Relaxed structures from a DFT study of C on N's site in AlN (P63mc)

They can include metastable forms and reference structures, such as a clean host or a free molecule. Learned potentials proposed many of the starting structures, and made any amorphous part.

A periodic cell (Al150CN149, charge +1, net moment 2 μB), relaxed in DD-r2SCAN (23.6% exact exchange):
300
Lattice="15.468 0 0 -7.734 13.3956 0 0 0 14.8518" pbc="T T T"
Al -0.001 1.785 0.002
Al 3.092 1.79 0.002
Al 6.187 1.79 0.002
Al 9.281 1.785 0.002
Al 12.374 1.782 0.001
Al -1.547 4.459 0.004
Al 1.547 4.466 0.001
Al 4.639 4.467 0
Al 7.732 4.465 0.001
Al 10.826 4.458 0.004
Al -3.094 7.141 0.007
Al 0.001 7.142 0.004
Al 3.093 7.145 0.001
Al 6.186 7.145 0.001
Al 9.278 7.142 0.005
Al -4.639 9.823 0.009
Al -1.549 9.823 0.008
Al 1.548 9.825 0.003
Al 4.64 9.824 0.001
Al 7.732 9.825 0.003
Al -6.191 12.505 0.005
Al -3.094 12.509 0.008
Al 0.003 12.505 0.005
Al 3.094 12.502 0.001
Al 6.186 12.502 0.001
N -0.001 1.785 1.891
N 3.093 1.788 1.892
N 6.187 1.788 1.892
N 9.28 1.785 1.891
N 12.374 1.783 1.891
N -1.547 4.462 1.892
N 1.546 4.466 1.891
N 4.64 4.467 1.891
N 7.733 4.466 1.891
N 10.827 4.462 1.893
N -3.094 7.145 1.901
N 0 7.144 1.893
N 3.092 7.145 1.891
N 6.187 7.145 1.891
N 9.279 7.144 1.894
N -4.638 9.822 1.902
N -1.55 9.823 1.902
N 1.546 9.824 1.892
N 4.64 9.823 1.891
N 7.734 9.823 1.893
N -6.188 12.503 1.893
N -3.094 12.505 1.896
N 0 12.503 1.893
N 3.093 12.501 1.891
N 6.187 12.501 1.891
Al 1.546 0.895 2.475
Al 4.64 0.899 2.476
Al 7.733 0.896 2.475
Al 10.827 0.892 2.474
Al 13.921 0.891 2.475
Al 0.001 3.57 2.474
Al 3.093 3.574 2.475
Al 6.186 3.574 2.475
Al 9.278 3.57 2.474
Al 12.374 3.568 2.474
Al -1.543 6.246 2.472
Al 10.823 6.246 2.472
Al 1.549 6.25 2.476
Al 4.639 6.252 2.475
Al 7.73 6.25 2.476
Al -3.094 8.929 2.484
Al 0.004 8.929 2.474
Al 3.094 8.93 2.475
Al 6.185 8.93 2.475
Al 9.276 8.929 2.474
Al -4.642 11.615 2.474
Al -1.546 11.615 2.473
Al 1.548 11.61 2.476
Al 4.64 11.609 2.475
Al 7.732 11.61 2.476
N 1.547 0.895 4.366
N 4.64 0.897 4.367
N 7.733 0.895 4.365
N 10.827 0.891 4.365
N 13.921 0.891 4.365
N 0.001 3.57 4.365
N 3.093 3.575 4.366
N 6.186 3.575 4.366
N 9.278 3.571 4.365
N 12.374 3.569 4.365
N -1.543 6.245 4.364
N 10.822 6.245 4.364
N 1.546 6.252 4.367
N 4.639 6.253 4.366
N 7.733 6.252 4.368
N -3.094 8.929 4.396
N 0.003 8.929 4.367
N 3.093 8.93 4.367
N 6.186 8.93 4.367
N 9.277 8.929 4.369
N -4.641 11.615 4.368
N -1.547 11.616 4.367
N 1.546 11.609 4.367
N 4.64 11.609 4.366
N 7.734 11.609 4.368
Al -0.001 1.785 4.947
Al 3.092 1.791 4.948
Al 6.187 1.791 4.948
Al 9.281 1.785 4.947
Al 12.374 1.782 4.948
Al -1.546 4.456 4.946
Al 1.547 4.465 4.949
Al 4.639 4.467 4.949
Al 7.732 4.465 4.949
Al 10.825 4.455 4.946
Al -3.094 7.118 4.922
Al 0.002 7.141 4.948
Al 3.094 7.144 4.949
Al 6.185 7.144 4.949
Al 9.277 7.141 4.948
Al -4.657 9.835 4.926
Al -1.53 9.836 4.924
Al 1.552 9.825 4.949
Al 4.64 9.824 4.949
Al 7.728 9.825 4.95
Al -6.193 12.509 4.947
Al -3.094 12.512 4.946
Al 0.005 12.509 4.947
Al 3.095 12.503 4.949
Al 6.185 12.502 4.949
N -0.002 1.784 6.838
N 3.092 1.791 6.84
N 6.188 1.79 6.84
N 9.282 1.784 6.838
N 12.374 1.781 6.84
N -1.548 4.457 6.837
N 1.544 4.468 6.841
N 4.639 4.468 6.84
N 7.735 4.467 6.841
N 10.827 4.456 6.837
N -3.095 7.123 6.83
N -0.006 7.146 6.844
N 3.091 7.146 6.842
N 6.187 7.145 6.841
N 9.284 7.145 6.844
N -4.647 9.833 6.841
N -1.539 9.835 6.838
N 1.544 9.824 6.843
N 4.64 9.823 6.841
N 7.736 9.824 6.844
N -6.189 12.506 6.839
N -3.094 12.509 6.841
N 0.002 12.507 6.838
N 3.093 12.501 6.841
N 6.187 12.5 6.841
Al -3.091 8.923 7.214
Al 1.545 0.9 7.421
Al 4.64 0.906 7.423
Al 7.735 0.901 7.421
Al 10.827 0.891 7.423
Al 13.921 0.891 7.423
Al 0.002 3.567 7.422
Al 3.093 3.577 7.424
Al 6.186 3.577 7.424
Al 9.277 3.567 7.422
Al 12.373 3.563 7.423
Al -1.538 6.233 7.422
Al 10.816 6.232 7.422
Al 1.547 6.251 7.425
Al 4.639 6.253 7.424
Al 7.731 6.25 7.425
Al 0.006 8.928 7.42
Al 3.095 8.93 7.422
Al 6.185 8.93 7.422
Al 9.274 8.926 7.42
Al -4.642 11.632 7.419
Al -1.544 11.634 7.418
Al 1.548 11.613 7.423
Al 4.64 11.609 7.424
Al 7.732 11.612 7.423
N 1.545 0.906 9.313
N 4.639 0.911 9.315
N 7.735 0.908 9.313
N 10.825 0.889 9.316
N 13.922 0.889 9.316
N 0.006 3.563 9.313
N 3.092 3.581 9.315
N 6.185 3.581 9.315
N 9.271 3.562 9.313
N 12.373 3.561 9.317
N -1.532 6.21 9.312
N 10.804 6.203 9.311
N 1.54 6.258 9.317
N 4.638 6.256 9.316
N 7.736 6.257 9.317
N -0.015 8.938 9.316
N 3.091 8.931 9.315
N 6.188 8.93 9.315
N 9.294 8.935 9.316
N 1.544 11.612 9.317
N 4.64 11.607 9.316
N 7.737 11.611 9.318
N -4.649 11.655 9.311
N -1.535 11.663 9.31
C -3.082 8.861 9.366
Al -0.002 1.785 9.902
Al 3.091 1.8 9.901
Al 6.188 1.799 9.9
Al 9.281 1.785 9.902
Al 12.374 1.775 9.902
Al -1.537 4.429 9.905
Al 10.814 4.427 9.905
Al 1.545 4.468 9.9
Al 4.639 4.471 9.901
Al 7.732 4.467 9.9
Al -3.103 6.981 9.927
Al -0.009 7.139 9.906
Al 3.092 7.144 9.901
Al 6.185 7.144 9.901
Al 9.284 7.135 9.906
Al 1.559 9.829 9.903
Al 4.639 9.824 9.901
Al 7.719 9.828 9.903
Al -4.741 9.935 9.943
Al -1.453 9.942 9.938
Al -6.205 12.534 9.904
Al -3.093 12.536 9.906
Al 0.018 12.537 9.904
Al 3.096 12.502 9.901
Al 6.184 12.502 9.901
N -0.001 1.784 11.792
N 3.092 1.79 11.792
N 6.187 1.79 11.792
N 9.28 1.784 11.793
N 12.374 1.781 11.792
N -1.547 4.458 11.794
N 1.544 4.467 11.791
N 4.639 4.468 11.791
N 7.735 4.466 11.791
N 10.826 4.457 11.795
N -3.096 7.124 11.803
N -0.007 7.145 11.794
N 3.091 7.146 11.791
N 6.187 7.146 11.792
N 9.285 7.144 11.794
N -4.638 9.83 11.795
N -1.549 9.833 11.796
N 1.542 9.823 11.791
N 4.64 9.823 11.791
N 7.738 9.822 11.791
N -6.186 12.504 11.793
N -3.094 12.509 11.794
N -0.002 12.505 11.794
N 3.092 12.5 11.791
N 6.188 12.5 11.791
Al 1.546 0.898 12.381
Al 4.64 0.905 12.38
Al 7.733 0.899 12.381
Al 10.827 0.89 12.378
Al 13.921 0.89 12.378
Al 0.002 3.568 12.38
Al 3.093 3.577 12.377
Al 6.186 3.576 12.377
Al 9.276 3.567 12.381
Al 12.373 3.564 12.381
Al -1.539 6.237 12.391
Al 7.73 6.25 12.378
Al 10.817 6.236 12.393
Al 1.547 6.251 12.377
Al 4.639 6.253 12.377
Al -3.092 8.919 12.377
Al 0.006 8.924 12.387
Al 3.094 8.93 12.378
Al 6.185 8.93 12.378
Al 9.273 8.922 12.388
Al -4.638 11.63 12.395
Al -1.549 11.63 12.395
Al 1.547 11.611 12.38
Al 4.64 11.609 12.378
Al 7.733 11.611 12.38
N 1.547 0.893 14.269
N 4.64 0.895 14.269
N 7.732 0.893 14.269
N 10.826 0.891 14.268
N 13.921 0.891 14.268
N 0 3.571 14.269
N 3.093 3.574 14.267
N 6.186 3.574 14.267
N 9.279 3.571 14.269
N 12.374 3.569 14.27
N -1.547 6.249 14.276
N 10.826 6.249 14.277
N 1.545 6.253 14.267
N 4.639 6.253 14.267
N 7.734 6.252 14.267
N -3.094 8.928 14.265
N -0.004 8.931 14.271
N 3.092 8.931 14.267
N 6.188 8.931 14.267
N 9.284 8.931 14.272
N -4.639 11.609 14.276
N -1.549 11.61 14.276
N 1.545 11.609 14.268
N 4.64 11.609 14.267
N 7.735 11.609 14.268

A periodic cell (Al150CN149, net moment 1 μB), relaxed in DD-r2SCAN (23.6% exact exchange):
300
Lattice="15.468 0 0 -7.734 13.3956 0 0 0 14.8518" pbc="T T T"
Al -0.002 1.788 0.002
Al 3.092 1.788 0.002
Al 6.185 1.788 0
Al 9.279 1.787 0
Al 12.373 1.786 0
Al 1.545 4.467 -0.001
Al 4.639 4.466 0
Al 7.731 4.466 0
Al 10.826 4.465 -0.001
Al 3.092 7.144 -0.001
Al 6.185 7.144 0.002
Al 9.277 7.143 0.003
Al 4.638 9.824 0.002
Al 7.729 9.825 0.007
Al -6.191 12.506 0.007
Al -3.095 12.506 0.003
Al -0.001 12.504 -0.001
Al 3.092 12.503 0
Al 6.185 12.504 0.003
N 0 1.786 1.893
N 3.093 1.786 1.893
N 6.186 1.787 1.891
N 9.28 1.786 1.891
N 12.374 1.785 1.891
N -1.547 4.464 1.888
N 1.547 4.465 1.89
N 4.64 4.465 1.891
N 7.733 4.465 1.891
N 10.827 4.464 1.89
N -3.094 7.145 1.889
N 0 7.144 1.886
N 3.093 7.144 1.89
N 6.187 7.144 1.893
N 9.28 7.144 1.894
N -4.639 9.822 1.89
N -1.548 9.823 1.889
N 1.547 9.824 1.888
N 4.64 9.824 1.893
N 7.733 9.824 1.897
N -6.188 12.503 1.897
N -3.094 12.504 1.894
N 0 12.503 1.89
N 3.094 12.503 1.891
N 6.187 12.503 1.893
Al 1.547 0.893 2.478
Al 4.64 0.894 2.477
Al 7.733 0.894 2.474
Al 10.827 0.893 2.474
Al 13.921 0.893 2.476
Al 0 3.572 2.474
Al 3.093 3.572 2.476
Al 6.186 3.572 2.476
Al 9.279 3.572 2.474
Al 12.374 3.571 2.472
Al -1.545 6.25 2.469
Al 10.826 6.25 2.472
Al 1.547 6.251 2.473
Al 4.64 6.251 2.476
Al 7.733 6.251 2.477
Al -3.093 8.93 2.474
Al 0.002 8.929 2.469
Al 3.094 8.93 2.474
Al 6.187 8.93 2.478
Al 9.282 8.931 2.476
Al -4.64 11.608 2.475
Al -1.546 11.611 2.472
Al 1.547 11.61 2.472
Al 4.64 11.61 2.476
Al 7.733 11.61 2.479
N 1.548 0.891 4.368
N 4.64 0.892 4.368
N 7.734 0.894 4.364
N 10.828 0.893 4.365
N 13.922 0.892 4.366
N 0.002 3.57 4.364
N 3.094 3.571 4.367
N 6.187 3.572 4.367
N 9.279 3.571 4.364
N 12.375 3.57 4.363
N -1.542 6.247 4.36
N 10.826 6.248 4.363
N 1.548 6.25 4.365
N 4.641 6.251 4.367
N 7.735 6.251 4.368
N -3.088 8.927 4.372
N 0.006 8.928 4.36
N 3.097 8.929 4.364
N 6.19 8.93 4.368
N 9.286 8.931 4.37
N -4.638 11.605 4.37
N -1.545 11.612 4.363
N 1.549 11.61 4.363
N 4.642 11.609 4.366
N 7.735 11.609 4.369
Al 0.001 1.784 4.95
Al 9.281 1.786 4.948
Al 12.375 1.784 4.949
Al -1.545 4.46 4.946
Al 1.547 4.464 4.95
Al 10.827 4.461 4.946
Al -3.091 7.132 4.936
Al 0.002 7.143 4.947
Al 3.095 7.144 4.95
Al -1.535 9.827 4.936
Al 1.552 9.824 4.946
Al 4.643 9.823 4.95
Al 0.004 12.505 4.946
Al 3.095 12.503 4.949
Al 3.094 1.786 4.952
Al 6.187 1.786 4.951
Al 4.64 4.465 4.951
Al 7.734 4.465 4.951
Al 6.188 7.144 4.952
Al 9.281 7.144 4.952
Al -4.637 9.821 4.953
Al 7.736 9.823 4.953
Al -6.186 12.5 4.953
Al -3.093 12.502 4.952
Al 6.188 12.502 4.952
N 0.001 1.782 6.84
N 3.094 1.785 6.843
N 6.187 1.786 6.842
N 9.282 1.785 6.838
N 12.375 1.783 6.84
N -1.545 4.456 6.836
N 1.547 4.464 6.841
N 4.64 4.465 6.842
N 7.734 4.465 6.842
N 10.827 4.457 6.835
N -3.088 7.122 6.829
N 0.001 7.143 6.839
N 3.094 7.144 6.841
N 6.188 7.144 6.843
N 9.282 7.145 6.844
N -1.525 9.83 6.829
N 1.556 9.826 6.836
N 4.644 9.824 6.84
N 7.74 9.823 6.844
N -6.184 12.498 6.844
N -3.093 12.501 6.844
N 0.007 12.506 6.835
N 3.097 12.503 6.84
N 6.189 12.501 6.842
N -4.622 9.813 6.861
Al 1.547 0.891 7.427
Al 4.64 0.893 7.429
Al 7.736 0.896 7.424
Al 10.828 0.893 7.424
Al 13.922 0.891 7.426
Al 0.002 3.567 7.424
Al 3.093 3.572 7.427
Al 6.186 3.572 7.426
Al 9.279 3.569 7.424
Al 12.374 3.567 7.424
Al -1.538 6.237 7.424
Al 10.822 6.24 7.422
Al 1.548 6.25 7.426
Al 4.64 6.251 7.427
Al 7.733 6.251 7.429
Al -3.053 8.907 7.362
Al 0.017 8.93 7.424
Al 3.099 8.931 7.424
Al 6.189 8.931 7.427
Al 9.282 8.927 7.442
Al -4.637 11.609 7.442
Al -1.54 11.62 7.422
Al 1.551 11.612 7.424
Al 4.642 11.609 7.426
Al 7.735 11.609 7.43
N 1.541 0.902 9.317
N 4.638 0.897 9.319
N 7.737 0.904 9.315
N 10.827 0.893 9.317
N 13.92 0.893 9.318
N 0.003 3.566 9.315
N 3.092 3.574 9.317
N 6.184 3.574 9.317
N 9.272 3.563 9.315
N 12.372 3.565 9.316
N -1.538 6.22 9.311
N 10.798 6.21 9.308
N 1.544 6.253 9.316
N 4.637 6.251 9.317
N 7.728 6.251 9.319
N 0.031 8.938 9.311
N 3.1 8.931 9.315
N 6.176 8.93 9.317
N 9.242 8.936 9.327
N -4.665 11.639 9.327
N 1.552 11.615 9.316
N 4.639 11.61 9.318
N 7.726 11.614 9.322
N -1.526 11.655 9.308
C -3.116 8.943 9.39
Al -0.003 1.787 9.903
Al 3.091 1.789 9.902
Al 6.186 1.788 9.901
Al 9.28 1.786 9.902
Al 12.373 1.782 9.902
Al -1.543 4.448 9.902
Al 10.816 4.443 9.902
Al 1.545 4.466 9.9
Al 4.638 4.466 9.901
Al 7.731 4.465 9.901
Al -3.115 7.067 9.88
Al -0.008 7.149 9.895
Al 3.091 7.145 9.9
Al 6.183 7.145 9.902
Al 9.277 7.146 9.902
Al 1.563 9.828 9.901
Al 4.638 9.825 9.903
Al 7.711 9.828 9.908
Al -4.709 9.863 9.947
Al -1.49 9.88 9.879
Al -6.202 12.52 9.908
Al -3.097 12.504 9.902
Al 0.013 12.523 9.902
Al 3.096 12.505 9.902
Al 6.182 12.505 9.904
N -0.004 1.788 11.794
N 3.09 1.788 11.794
N 6.186 1.787 11.793
N 9.28 1.786 11.794
N 12.372 1.786 11.793
N -1.549 4.462 11.793
N 1.544 4.466 11.792
N 4.638 4.466 11.793
N 7.732 4.465 11.793
N 10.824 4.462 11.794
N -3.099 7.136 11.783
N -0.004 7.146 11.788
N 3.091 7.146 11.792
N 6.183 7.146 11.794
N 9.276 7.147 11.795
N -4.671 9.841 11.833
N -1.543 9.832 11.783
N 1.548 9.826 11.793
N 4.636 9.825 11.794
N 7.721 9.827 11.8
N -6.197 12.511 11.8
N -3.098 12.505 11.795
N 0.001 12.507 11.793
N 3.092 12.504 11.793
N 6.183 12.505 11.795
Al -3.103 8.936 12.348
Al 1.542 0.899 12.382
Al 4.638 0.896 12.376
Al 7.732 0.896 12.379
Al 10.826 0.894 12.378
Al 13.919 0.894 12.379
Al -0.002 3.573 12.378
Al 3.091 3.574 12.377
Al 6.185 3.573 12.376
Al 9.277 3.572 12.379
Al 12.372 3.571 12.377
Al 10.82 6.25 12.376
Al -1.548 6.251 12.371
Al 1.543 6.253 12.373
Al 4.637 6.252 12.377
Al 7.73 6.251 12.376
Al -0.001 8.931 12.371
Al 3.092 8.931 12.378
Al 6.18 8.931 12.382
Al 9.263 8.931 12.391
Al -4.649 11.624 12.391
Al -1.55 11.616 12.376
Al 1.546 11.612 12.377
Al 4.638 11.611 12.379
Al 7.728 11.613 12.383
N 1.545 0.896 14.272
N 4.639 0.895 14.268
N 7.732 0.895 14.269
N 10.826 0.894 14.268
N 13.92 0.894 14.27
N -0.001 3.573 14.268
N 3.092 3.573 14.268
N 6.185 3.573 14.268
N 9.278 3.573 14.269
N 12.372 3.572 14.268
N -1.549 6.252 14.264
N 1.545 6.252 14.265
N 4.638 6.252 14.268
N 7.731 6.251 14.268
N 10.825 6.252 14.267
N -3.095 8.931 14.253
N -0.002 8.932 14.264
N 3.092 8.931 14.268
N 6.183 8.93 14.272
N 9.273 8.929 14.279
N -4.643 11.617 14.279
N -1.549 11.611 14.267
N 1.546 11.611 14.268
N 4.639 11.61 14.27
N 7.732 11.611 14.274
Al -1.549 4.466 14.849
Al -3.096 7.148 14.845
Al -0.002 7.145 14.847
Al -4.641 9.824 14.845
Al -1.551 9.823 14.845
Al 1.545 9.824 14.849

A periodic cell (Al150CN149, charge -1), relaxed in DD-r2SCAN (23.6% exact exchange):
300
Lattice="15.468 0 0 -7.734 13.3956 0 0 0 14.8518" pbc="T T T"
Al 0 1.787 0.003
Al 3.093 1.79 0
Al 6.185 1.791 0
Al 9.278 1.787 0.003
Al 12.373 1.786 0.003
Al -1.547 4.466 0.003
Al 1.55 4.468 -0.001
Al 7.728 4.468 -0.001
Al 10.825 4.466 0.003
Al -3.095 7.144 0.001
Al 0.003 7.143 0
Al 9.275 7.143 0
Al -4.643 9.823 0.002
Al -1.547 9.823 0.001
Al 1.549 9.821 0
Al 4.639 9.818 -0.001
Al 7.729 9.821 0
Al -6.189 12.503 0.001
Al -3.095 12.504 0.002
Al -0.001 12.503 0.001
Al 3.093 12.501 0.003
Al 6.185 12.501 0.003
N -0.001 1.787 1.893
N 3.091 1.784 1.888
N 6.187 1.784 1.888
N 9.28 1.787 1.893
N 12.373 1.786 1.893
N -1.548 4.465 1.893
N 1.548 4.467 1.89
N 4.639 4.451 1.857
N 7.73 4.467 1.89
N 10.826 4.465 1.893
N -3.095 7.145 1.891
N -0.004 7.145 1.888
N 9.282 7.145 1.888
N 3.079 7.152 1.857
N 6.199 7.152 1.857
N -4.641 9.824 1.891
N -1.549 9.824 1.891
N 1.544 9.825 1.888
N 4.639 9.821 1.89
N 7.734 9.825 1.888
N -6.188 12.503 1.891
N -3.095 12.502 1.891
N -0.001 12.503 1.891
N 3.093 12.503 1.893
N 6.185 12.503 1.893
Al 1.548 0.894 2.477
Al 4.639 0.896 2.476
Al 7.73 0.894 2.477
Al 10.825 0.893 2.478
Al 13.921 0.893 2.478
Al 0.005 3.576 2.479
Al 3.102 3.578 2.482
Al 6.176 3.578 2.482
Al 9.273 3.576 2.479
Al 12.373 3.573 2.478
Al -1.546 6.253 2.477
Al 1.555 6.258 2.482
Al 4.639 6.251 2.498
Al 7.723 6.258 2.482
Al 10.824 6.253 2.477
Al -3.095 8.93 2.476
Al 0.001 8.929 2.476
Al 3.092 8.919 2.482
Al 6.186 8.919 2.482
Al 9.277 8.929 2.476
Al -4.642 11.61 2.476
Al -1.548 11.61 2.476
Al 1.545 11.607 2.477
Al 4.639 11.603 2.479
Al 7.733 11.607 2.477
N 1.542 0.885 4.367
N 4.639 0.883 4.368
N 7.736 0.885 4.367
N 10.827 0.893 4.368
N 13.919 0.893 4.368
N 3.08 3.538 4.368
N 6.198 3.538 4.368
N -0.002 3.572 4.369
N 9.28 3.572 4.369
N 12.373 3.572 4.368
N -1.557 6.252 4.367
N 1.509 6.258 4.368
C 4.639 6.251 4.398
N 7.769 6.258 4.368
N 10.835 6.252 4.367
N -3.095 8.932 4.368
N -0.01 8.935 4.368
N 9.288 8.935 4.368
N 3.068 8.959 4.368
N 6.21 8.959 4.368
N -4.641 11.609 4.368
N -1.549 11.609 4.368
N 1.54 11.617 4.367
N 4.639 11.61 4.369
N 7.738 11.617 4.367
Al 0.001 1.787 4.95
Al 9.277 1.787 4.95
Al -1.546 4.467 4.95
Al 1.559 4.473 4.946
Al 7.719 4.473 4.946
Al 10.824 4.467 4.95
Al 4.639 9.808 4.946
Al 3.092 12.5 4.95
Al 6.186 12.5 4.95
Al 3.089 1.777 4.953
Al 6.189 1.777 4.953
Al 12.373 1.786 4.951
Al 4.639 4.459 4.958
Al -3.095 7.145 4.952
Al -0.011 7.147 4.953
Al 3.087 7.148 4.958
Al 6.191 7.148 4.958
Al 9.289 7.147 4.953
Al -4.64 9.825 4.952
Al -1.55 9.825 4.952
Al 1.539 9.831 4.953
Al 7.739 9.831 4.953
Al -6.188 12.502 4.952
Al -3.095 12.5 4.952
Al -0.002 12.502 4.952
N -0.002 1.785 6.843
N 3.089 1.775 6.847
N 6.189 1.775 6.847
N 9.28 1.785 6.843
N 12.373 1.786 6.843
N -1.55 4.465 6.843
N 1.545 4.465 6.844
N 7.733 4.465 6.844
N 10.828 4.465 6.843
N -3.095 7.146 6.844
N -0.013 7.147 6.847
N 9.291 7.147 6.847
N -4.639 9.825 6.845
N -1.551 9.825 6.845
N 1.537 9.832 6.847
N 4.639 9.825 6.844
N 7.741 9.832 6.847
N -6.187 12.502 6.845
N -3.095 12.5 6.845
N -0.003 12.502 6.844
N 3.091 12.504 6.843
N 6.187 12.504 6.843
N 4.639 4.428 6.873
N 3.06 7.163 6.873
N 6.218 7.163 6.873
Al 1.544 0.891 7.427
Al 4.639 0.892 7.427
Al 7.734 0.891 7.427
Al 10.826 0.893 7.425
Al 13.92 0.893 7.425
Al 0.001 3.573 7.422
Al 3.091 3.565 7.428
Al 6.187 3.565 7.428
Al 9.277 3.573 7.422
Al 12.373 3.572 7.425
Al -1.551 6.251 7.427
Al 1.539 6.254 7.428
Al 4.639 6.251 7.352
Al 7.739 6.254 7.428
Al 10.829 6.251 7.427
Al -3.095 8.931 7.428
Al -0.002 8.931 7.427
Al 3.087 8.935 7.428
Al 6.191 8.935 7.428
Al 9.281 8.931 7.427
Al -4.642 11.61 7.428
Al -1.548 11.61 7.428
Al 1.544 11.612 7.427
Al 4.639 11.607 7.422
Al 7.734 11.612 7.427
N 1.543 0.891 9.319
N 4.639 0.891 9.319
N 7.735 0.891 9.319
N 10.827 0.894 9.318
N 13.919 0.894 9.318
N -0.005 3.57 9.316
N 3.085 3.566 9.321
N 6.193 3.566 9.321
N 9.283 3.57 9.316
N 12.373 3.572 9.318
N 1.536 6.248 9.321
N 7.742 6.248 9.321
N -1.551 6.25 9.319
N 4.639 6.251 9.287
N 10.829 6.25 9.319
N -3.095 8.931 9.32
N -0.003 8.932 9.319
N 3.091 8.94 9.321
N 6.187 8.94 9.321
N 9.281 8.932 9.319
N -4.642 11.61 9.32
N -1.548 11.61 9.32
N 1.545 11.613 9.319
N 4.639 11.614 9.316
N 7.733 11.613 9.319
Al -0.002 1.786 9.901
Al 3.091 1.785 9.901
Al 6.187 1.785 9.901
Al 9.28 1.787 9.901
Al 12.373 1.786 9.902
Al -1.548 4.465 9.901
Al 1.543 4.464 9.898
Al 4.639 4.471 9.876
Al 7.735 4.464 9.898
Al 10.826 4.465 9.901
Al -3.095 7.144 9.903
Al -0.003 7.144 9.901
Al 3.097 7.142 9.876
Al 6.181 7.142 9.876
Al 9.281 7.144 9.901
Al -4.642 9.824 9.903
Al -1.548 9.824 9.903
Al 1.545 9.825 9.901
Al 4.639 9.827 9.898
Al 7.733 9.825 9.901
Al -6.189 12.503 9.903
Al -3.095 12.503 9.903
Al -0.001 12.503 9.903
Al 3.093 12.503 9.901
Al 6.185 12.503 9.901
N -0.002 1.786 11.793
N 3.092 1.783 11.791
N 6.186 1.783 11.791
N 9.28 1.786 11.793
N 12.373 1.786 11.794
N -1.549 4.465 11.793
N 1.542 4.463 11.788
N 4.639 4.464 11.775
N 7.736 4.463 11.788
N 10.827 4.465 11.793
N -3.095 7.145 11.794
N -0.005 7.146 11.791
N 3.091 7.145 11.775
N 6.187 7.145 11.775
N 9.283 7.146 11.791
N -4.641 9.824 11.794
N -1.549 9.824 11.794
N 1.543 9.826 11.791
N 4.639 9.828 11.788
N 7.736 9.826 11.791
N -6.188 12.503 11.794
N -3.095 12.502 11.794
N -0.001 12.503 11.794
N 3.092 12.504 11.793
N 6.186 12.504 11.793
Al 1.546 0.894 12.378
Al 4.639 0.894 12.376
Al 7.732 0.894 12.378
Al 10.826 0.893 12.378
Al 13.92 0.893 12.378
Al 0 3.573 12.378
Al 3.093 3.574 12.366
Al 6.185 3.574 12.366
Al 9.278 3.573 12.378
Al 12.373 3.573 12.378
Al -1.547 6.251 12.378
Al 1.547 6.252 12.366
Al 4.639 6.252 12.359
Al 7.731 6.252 12.365
Al 10.826 6.251 12.378
Al -3.095 8.931 12.378
Al -0.001 8.93 12.376
Al 3.093 8.929 12.365
Al 6.185 8.929 12.365
Al 9.279 8.93 12.376
Al -4.642 11.61 12.378
Al -1.548 11.61 12.378
Al 1.546 11.609 12.378
Al 4.639 11.609 12.378
Al 7.732 11.609 12.378
N 4.639 6.251 14.244
N 1.545 0.893 14.267
N 4.639 0.893 14.266
N 7.733 0.893 14.267
N 10.826 0.893 14.269
N 13.92 0.893 14.269
N -0.002 3.572 14.268
N 3.089 3.571 14.253
N 6.189 3.571 14.253
N 9.28 3.572 14.268
N 12.373 3.572 14.269
N 1.543 6.25 14.253
N 7.735 6.25 14.253
N -1.549 6.251 14.267
N 10.827 6.251 14.267
N -3.095 8.931 14.268
N -0.002 8.931 14.266
N 3.092 8.934 14.253
N 6.186 8.934 14.253
N 9.28 8.931 14.266
N -4.642 11.61 14.268
N -1.548 11.61 14.268
N 1.546 11.61 14.267
N 4.639 11.61 14.268
N 7.733 11.61 14.267
Al 4.639 4.466 14.84
Al 3.093 7.144 14.84
Al 6.185 7.144 14.84
